Relaxed crystal structures

LuHfVB6 (Pbam), relaxed in HSE06:
{"group": "Pbam", "cell": {"a": 9.014, "b": 11.353, "c": 3.391}, "sites": [["Lu", "4g", 0.8216, 0.0854, 0], ["Hf", "4g", 0.4444, 0.1287, 0], ["V", "4g", 0.1421, 0.182, 0], ["B", "4h", 0.0536, 0.0663, 0.5], ["B", "4h", 0.2527, 0.0801, 0.5], ["B", "4h", 0.296, 0.2365, 0.5], ["B", "4h", 0.1308, 0.3173, 0.5], ["B", "4h", 0.4805, 0.2877, 0.5], ["B", "4h", 0.0992, 0.4732, 0.5]]}

Lu4V3IrB16 (Pm), relaxed in HSE06:
{"group": "Pm", "cell": {"a": 5.913, "b": 3.47, "c": 11.432, "beta": 90.1}, "sites": [["Lu", "1a", 0.126, 0, 0.15], ["Lu", "1a", 0.8761, 0, 0.8537], ["Lu", "1a", 0.3767, 0, 0.6567], ["Lu", "1a", 0.6307, 0, 0.3506], ["Ir", "1a", 0.1382, 0, 0.4145], ["V", "1a", 0.8653, 0, 0.5911], ["V", "1a", 0.3755, 0, 0.9221], ["V", "1a", 0.6283, 0, 0.0887], ["B", "1b", 0.2905, 0.5, 0.3173], ["B", "1b", 0.7123, 0.5, 0.6903], ["B", "1b", 0.2153, 0.5, 0.8184], ["B", "1b", 0.7915, 0.5, 0.189], ["B", "1b", 0.367, 0.5, 0.4731], ["B", "1b", 0.6367, 0.5, 0.5341], ["B", "1b", 0.1369, 0.5, 0.9707], ["B", "1b", 0.8677, 0.5, 0.0358], ["B", "1b", 0.3874, 0.5, 0.0514], ["B", "1b", 0.6172, 0.5, 0.9562], ["B", "1b", 0.1174, 0.5, 0.5515], ["B", "1b", 0.8884, 0.5, 0.4547], ["B", "1b", 0.4801, 0.5, 0.1972], ["B", "1b", 0.5215, 0.5, 0.8112], ["B", "1b", 0.0253, 0.5, 0.6967], ["B", "1b", 0.9783, 0.5, 0.3101]]}

Lu3HfV3OsB16 (Pm), relaxed in HSE06:
{"group": "Pm", "cell": {"a": 5.874, "b": 3.456, "c": 11.345, "beta": 89.94}, "sites": [["Lu", "1a", 0.126, 0, 0.15], ["Hf", "1a", 0.8777, 0, 0.8556], ["Lu", "1a", 0.3736, 0, 0.6573], ["Lu", "1a", 0.6281, 0, 0.3507], ["Os", "1a", 0.1313, 0, 0.4201], ["V", "1a", 0.8684, 0, 0.5887], ["V", "1a", 0.374, 0, 0.9188], ["V", "1a", 0.6296, 0, 0.0856], ["B", "1b", 0.2879, 0.5, 0.318], ["B", "1b", 0.7132, 0.5, 0.6906], ["B", "1b", 0.2099, 0.5, 0.8181], ["B", "1b", 0.7891, 0.5, 0.1882], ["B", "1b", 0.366, 0.5, 0.4727], ["B", "1b", 0.6361, 0.5, 0.5359], ["B", "1b", 0.1348, 0.5, 0.9696], ["B", "1b", 0.8663, 0.5, 0.0339], ["B", "1b", 0.3876, 0.5, 0.0499], ["B", "1b", 0.6175, 0.5, 0.9539], ["B", "1b", 0.116, 0.5, 0.5523], ["B", "1b", 0.8871, 0.5, 0.4551], ["B", "1b", 0.4795, 0.5, 0.1961], ["B", "1b", 0.5227, 0.5, 0.8099], ["B", "1b", 0.0194, 0.5, 0.6988], ["B", "1b", 0.9791, 0.5, 0.3101]]}

HfVB4 (Pbam), relaxed in HSE06:
{"group": "Pbam", "cell": {"a": 5.807, "b": 11.202, "c": 3.364}, "sites": [["Hf", "4g", 0.1261, 0.1499, 0], ["V", "4g", 0.1304, 0.4155, 0], ["B", "4h", 0.0186, 0.6952, 0.5], ["B", "4h", 0.1164, 0.549, 0.5], ["B", "4h", 0.1325, 0.9678, 0.5], ["B", "4h", 0.2081, 0.8137, 0.5]]}

LuVRu2 (Fm-3m), relaxed in HSE06:
{"group": "Fm-3m", "cell": {"a": 6.296}, "sites": [["Lu", "4a", 0, 0, 0], ["V", "4b", 0.5, 0.5, 0.5], ["Ru", "8c", 0.25, 0.25, 0.25]]}

Lu6Hf2V5Re3B32 (Pm), relaxed in HSE06:
{"group": "Pm", "cell": {"a": 5.89, "b": 6.918, "c": 11.361, "beta": 89.94}, "sites": [["Hf", "1a", 0.1242, 0, 0.1463], ["Hf", "1a", 0.8729, 0, 0.8528], ["Lu", "1a", 0.3721, 0, 0.6512], ["Lu", "1a", 0.6274, 0, 0.3481], ["Lu", "1b", 0.1264, 0.5, 0.1491], ["Lu", "1b", 0.8738, 0.5, 0.8511], ["Lu", "1b", 0.3724, 0.5, 0.6507], ["Lu", "1b", 0.6278, 0.5, 0.3482], ["V", "1a", 0.3701, 0, 0.9166], ["V", "1a", 0.6295, 0, 0.0818], ["Re", "1a", 0.1291, 0, 0.4163], ["V", "1a", 0.871, 0, 0.5847], ["Re", "1b", 0.3718, 0.5, 0.9168], ["V", "1b", 0.6293, 0.5, 0.0835], ["V", "1b", 0.1295, 0.5, 0.4166], ["Re", "1b", 0.8707, 0.5, 0.5832], ["B", "2c", 0.2875, 0.2529, 0.3132], ["B", "2c", 0.7123, 0.2453, 0.6868], ["B", "2c", 0.2113, 0.2458, 0.8148], ["B", "2c", 0.7881, 0.2477, 0.1848], ["B", "2c", 0.366, 0.2525, 0.4678], ["B", "2c", 0.6341, 0.2461, 0.532], ["B", "2c", 0.1329, 0.2451, 0.9687], ["B", "2c", 0.8658, 0.248, 0.0321], ["B", "2c", 0.385, 0.2448, 0.0485], ["B", "2c", 0.6152, 0.2448, 0.9521], ["B", "2c", 0.115, 0.249, 0.5485], ["B", "2c", 0.8846, 0.2491, 0.4513], ["B", "2c", 0.4781, 0.2478, 0.193], ["B", "2c", 0.5226, 0.2469, 0.8067], ["B", "2c", 0.0213, 0.2466, 0.695], ["B", "2c", 0.9795, 0.2504, 0.3048]]}

Lu6Th2V5Re3B32 (Pm), relaxed in r2SCAN:
{"group": "Pm", "cell": {"a": 5.959, "b": 7.094, "c": 11.514, "beta": 90.24}, "sites": [["Lu", "1a", 0.127, 0, 0.15], ["Th", "1a", 0.8772, 0, 0.8489], ["Lu", "1a", 0.3761, 0, 0.652], ["Lu", "1a", 0.6289, 0, 0.3517], ["Th", "1b", 0.1278, 0.5, 0.153], ["Lu", "1b", 0.8755, 0.5, 0.8513], ["Lu", "1b", 0.377, 0.5, 0.6495], ["Lu", "1b", 0.6287, 0.5, 0.3515], ["V", "1a", 0.3759, 0, 0.9171], ["V", "1a", 0.629, 0, 0.0839], ["Re", "1a", 0.1293, 0, 0.4207], ["V", "1a", 0.8739, 0, 0.5835], ["Re", "1b", 0.3754, 0.5, 0.9186], ["V", "1b", 0.6295, 0.5, 0.0864], ["Re", "1b", 0.13, 0.5, 0.4189], ["V", "1b", 0.8736, 0.5, 0.5819], ["B", "2c", 0.2882, 0.2453, 0.318], ["B", "2c", 0.7155, 0.2564, 0.6847], ["B", "2c", 0.2197, 0.2534, 0.8145], ["B", "2c", 0.7847, 0.2463, 0.1885], ["B", "2c", 0.3678, 0.25, 0.4699], ["B", "2c", 0.6359, 0.251, 0.5326], ["B", "2c", 0.1397, 0.2493, 0.9687], ["B", "2c", 0.8645, 0.2505, 0.0342], ["B", "2c", 0.3905, 0.2424, 0.0487], ["B", "2c", 0.6145, 0.252, 0.9547], ["B", "2c", 0.1173, 0.2511, 0.5489], ["B", "2c", 0.887, 0.2494, 0.4541], ["B", "2c", 0.4797, 0.2457, 0.1954], ["B", "2c", 0.525, 0.2536, 0.8075], ["B", "2c", 0.0272, 0.2584, 0.6924], ["B", "2c", 0.9774, 0.244, 0.3103]]}

Lu6Th2V5Re3B32 (Pm), relaxed in r2SCAN:
{"group": "Pm", "cell": {"a": 11.922, "b": 3.537, "c": 11.523, "beta": 90.24}, "sites": [["Th", "1a", 0.063, 0, 0.1508], ["Th", "1a", 0.4362, 0, 0.8471], ["Lu", "1a", 0.5628, 0, 0.1501], ["Lu", "1a", 0.9383, 0, 0.8494], ["Lu", "1a", 0.1856, 0, 0.6512], ["Lu", "1a", 0.6887, 0, 0.6474], ["Lu", "1a", 0.3148, 0, 0.3492], ["Lu", "1a", 0.8121, 0, 0.3514], ["V", "1a", 0.1865, 0, 0.917], ["V", "1a", 0.3149, 0, 0.0838], ["Re", "1a", 0.688, 0, 0.9166], ["V", "1a", 0.8123, 0, 0.0837], ["Re", "1a", 0.0627, 0, 0.4201], ["Re", "1a", 0.5647, 0, 0.4157], ["V", "1a", 0.4375, 0, 0.5791], ["V", "1a", 0.9346, 0, 0.5838], ["B", "1b", 0.1435, 0.5, 0.3196], ["B", "1b", 0.643, 0.5, 0.3137], ["B", "1b", 0.3563, 0.5, 0.6802], ["B", "1b", 0.8571, 0.5, 0.6862], ["B", "1b", 0.1056, 0.5, 0.8133], ["B", "1b", 0.6122, 0.5, 0.8128], ["B", "1b", 0.395, 0.5, 0.187], ["B", "1b", 0.8881, 0.5, 0.1877], ["B", "1b", 0.1826, 0.5, 0.4702], ["B", "1b", 0.6835, 0.5, 0.4665], ["B", "1b", 0.3175, 0.5, 0.5298], ["B", "1b", 0.8166, 0.5, 0.5327], ["B", "1b", 0.0678, 0.5, 0.9649], ["B", "1b", 0.57, 0.5, 0.9687], ["B", "1b", 0.433, 0.5, 0.0348], ["B", "1b", 0.9307, 0.5, 0.0306], ["B", "1b", 0.1952, 0.5, 0.0462], ["B", "1b", 0.6932, 0.5, 0.0478], ["B", "1b", 0.3057, 0.5, 0.9539], ["B", "1b", 0.8078, 0.5, 0.952], ["B", "1b", 0.0571, 0.5, 0.5499], ["B", "1b", 0.5587, 0.5, 0.5446], ["B", "1b", 0.4432, 0.5, 0.4503], ["B", "1b", 0.9417, 0.5, 0.4552], ["B", "1b", 0.2417, 0.5, 0.1942], ["B", "1b", 0.7361, 0.5, 0.1937], ["B", "1b", 0.2587, 0.5, 0.8059], ["B", "1b", 0.764, 0.5, 0.8062], ["B", "1b", 0.0113, 0.5, 0.6942], ["B", "1b", 0.5151, 0.5, 0.6872], ["B", "1b", 0.4893, 0.5, 0.3058], ["B", "1b", 0.9856, 0.5, 0.3124]]}

Lu5Th3V5WRe2B32 (Pm), relaxed in r2SCAN:
{"group": "Pm", "cell": {"a": 5.989, "b": 7.162, "c": 11.568, "beta": 90.36}, "sites": [["Th", "1a", 0.125, 0, 0.151], ["Th", "1a", 0.8761, 0, 0.8484], ["Lu", "1a", 0.3747, 0, 0.6519], ["Lu", "1a", 0.6263, 0, 0.3523], ["Th", "1b", 0.1261, 0.5, 0.1524], ["Lu", "1b", 0.8734, 0.5, 0.85], ["Lu", "1b", 0.3754, 0.5, 0.6496], ["Lu", "1b", 0.6263, 0.5, 0.3528], ["V", "1a", 0.3751, 0, 0.9164], ["V", "1a", 0.6275, 0, 0.0846], ["Re", "1a", 0.1267, 0, 0.4211], ["V", "1a", 0.8715, 0, 0.5826], ["W", "1b", 0.3741, 0.5, 0.9164], ["V", "1b", 0.6281, 0.5, 0.0858], ["Re", "1b", 0.1273, 0.5, 0.4205], ["V", "1b", 0.8719, 0.5, 0.5822], ["B", "2c", 0.2864, 0.2495, 0.3204], ["B", "2c", 0.7147, 0.2542, 0.6841], ["B", "2c", 0.2177, 0.2515, 0.8125], ["B", "2c", 0.7798, 0.2501, 0.1889], ["B", "2c", 0.3657, 0.2501, 0.4709], ["B", "2c", 0.6345, 0.2507, 0.533], ["B", "2c", 0.1392, 0.2526, 0.9664], ["B", "2c", 0.861, 0.2537, 0.0332], ["B", "2c", 0.3934, 0.2484, 0.0468], ["B", "2c", 0.6149, 0.2529, 0.9535], ["B", "2c", 0.1153, 0.2513, 0.5492], ["B", "2c", 0.8849, 0.2504, 0.455], ["B", "2c", 0.4798, 0.2507, 0.1952], ["B", "2c", 0.5244, 0.2529, 0.806], ["B", "2c", 0.025, 0.2563, 0.6919], ["B", "2c", 0.9741, 0.2498, 0.313]]}

Lu7ThV5Re2OsB32 (Pm), relaxed in r2SCAN:
{"group": "Pm", "cell": {"a": 5.933, "b": 7.023, "c": 11.458, "beta": 90.11}, "sites": [["Lu", "1a", 0.127, 0, 0.15], ["Th", "1a", 0.8781, 0, 0.8496], ["Lu", "1a", 0.3765, 0, 0.6508], ["Lu", "1a", 0.6301, 0, 0.3488], ["Lu", "1b", 0.1287, 0.5, 0.1518], ["Lu", "1b", 0.8756, 0.5, 0.8507], ["Lu", "1b", 0.3775, 0.5, 0.6475], ["Lu", "1b", 0.6305, 0.5, 0.3498], ["V", "1a", 0.3756, 0, 0.9187], ["V", "1a", 0.6298, 0, 0.0837], ["Re", "1a", 0.1305, 0, 0.4176], ["V", "1a", 0.8747, 0, 0.5826], ["Os", "1b", 0.3735, 0.5, 0.9173], ["V", "1b", 0.6306, 0.5, 0.0866], ["Re", "1b", 0.1317, 0.5, 0.4169], ["V", "1b", 0.8749, 0.5, 0.5808], ["B", "2c", 0.2892, 0.2498, 0.3146], ["B", "2c", 0.7154, 0.2567, 0.6842], ["B", "2c", 0.2199, 0.2536, 0.8149], ["B", "2c", 0.7889, 0.2534, 0.1871], ["B", "2c", 0.3689, 0.2501, 0.4677], ["B", "2c", 0.6364, 0.2511, 0.531], ["B", "2c", 0.1386, 0.2528, 0.9702], ["B", "2c", 0.8668, 0.2581, 0.0343], ["B", "2c", 0.387, 0.2483, 0.0498], ["B", "2c", 0.6136, 0.2535, 0.9549], ["B", "2c", 0.1181, 0.251, 0.5473], ["B", "2c", 0.8881, 0.2502, 0.4518], ["B", "2c", 0.4791, 0.2517, 0.1947], ["B", "2c", 0.5253, 0.2537, 0.8075], ["B", "2c", 0.0283, 0.2588, 0.6917], ["B", "2c", 0.9799, 0.2506, 0.3065]]}

Lu7ThV5Re2OsB32 (Pm), relaxed in HSE06:
{"group": "Pm", "cell": {"a": 5.93, "b": 7.023, "c": 11.451, "beta": 90.1}, "sites": [["Lu", "1a", 0.127, 0, 0.15], ["Th", "1a", 0.8782, 0, 0.8493], ["Lu", "1a", 0.3765, 0, 0.6503], ["Lu", "1a", 0.6306, 0, 0.348], ["Lu", "1b", 0.1288, 0.5, 0.1514], ["Lu", "1b", 0.8762, 0.5, 0.8502], ["Lu", "1b", 0.3772, 0.5, 0.6474], ["Lu", "1b", 0.6315, 0.5, 0.3493], ["V", "1a", 0.3759, 0, 0.9173], ["V", "1a", 0.6312, 0, 0.0835], ["Re", "1a", 0.1303, 0, 0.4177], ["V", "1a", 0.8755, 0, 0.5819], ["Os", "1b", 0.3744, 0.5, 0.9172], ["V", "1b", 0.6307, 0.5, 0.0858], ["Re", "1b", 0.1315, 0.5, 0.4171], ["V", "1b", 0.8757, 0.5, 0.5801], ["B", "2c", 0.2887, 0.2499, 0.3148], ["B", "2c", 0.7166, 0.2564, 0.6834], ["B", "2c", 0.22, 0.2535, 0.8148], ["B", "2c", 0.7887, 0.2534, 0.1862], ["B", "2c", 0.3684, 0.2501, 0.4673], ["B", "2c", 0.6377, 0.2511, 0.5309], ["B", "2c", 0.1394, 0.2534, 0.9694], ["B", "2c", 0.8663, 0.2572, 0.0337], ["B", "2c", 0.3874, 0.2481, 0.0492], ["B", "2c", 0.6139, 0.2529, 0.9542], ["B", "2c", 0.1184, 0.2508, 0.5468], ["B", "2c", 0.8891, 0.2501, 0.4514], ["B", "2c", 0.4804, 0.2516, 0.1938], ["B", "2c", 0.5253, 0.2542, 0.8074], ["B", "2c", 0.0271, 0.2583, 0.691], ["B", "2c", 0.9813, 0.2505, 0.3064]]}

LuVIr2Sb2 (I-42d), relaxed in HSE06:
{"group": "I-42d", "cell": {"a": 6.194, "c": 12.513}, "sites": [["Lu", "4a", 0, 0, 0], ["V", "4b", 0, 0, 0.5], ["Ir", "8d", 0.285, 0.25, 0.125], ["Sb", "8c", 0, 0, 0.2442]]}

LuVNi2SnGe (P-4m2), relaxed in HSE06:
{"group": "P-4m2", "cell": {"a": 4.236, "c": 5.889}, "sites": [["Lu", "1a", 0, 0, 0], ["V", "1c", 0.5, 0.5, 0.5], ["Sn", "1b", 0.5, 0.5, 0], ["Ge", "1d", 0, 0, 0.5], ["Ni", "2g", 0, 0.5, 0.286]]}

LuVRh2SbAs (P-4m2), relaxed in r2SCAN:
{"group": "P-4m2", "cell": {"a": 4.347, "c": 5.961}, "sites": [["Lu", "1a", 0, 0, 0], ["V", "1c", 0.5, 0.5, 0.5], ["Sb", "1b", 0.5, 0.5, 0], ["As", "1d", 0, 0, 0.5], ["Rh", "2g", 0, 0.5, 0.2876]]}

LuVIr2SbAs (P-4m2), relaxed in HSE06:
{"group": "P-4m2", "cell": {"a": 4.349, "c": 5.994}, "sites": [["Lu", "1a", 0, 0, 0], ["V", "1c", 0.5, 0.5, 0.5], ["Sb", "1b", 0.5, 0.5, 0], ["As", "1d", 0, 0, 0.5], ["Ir", "2g", 0, 0.5, 0.2882]]}
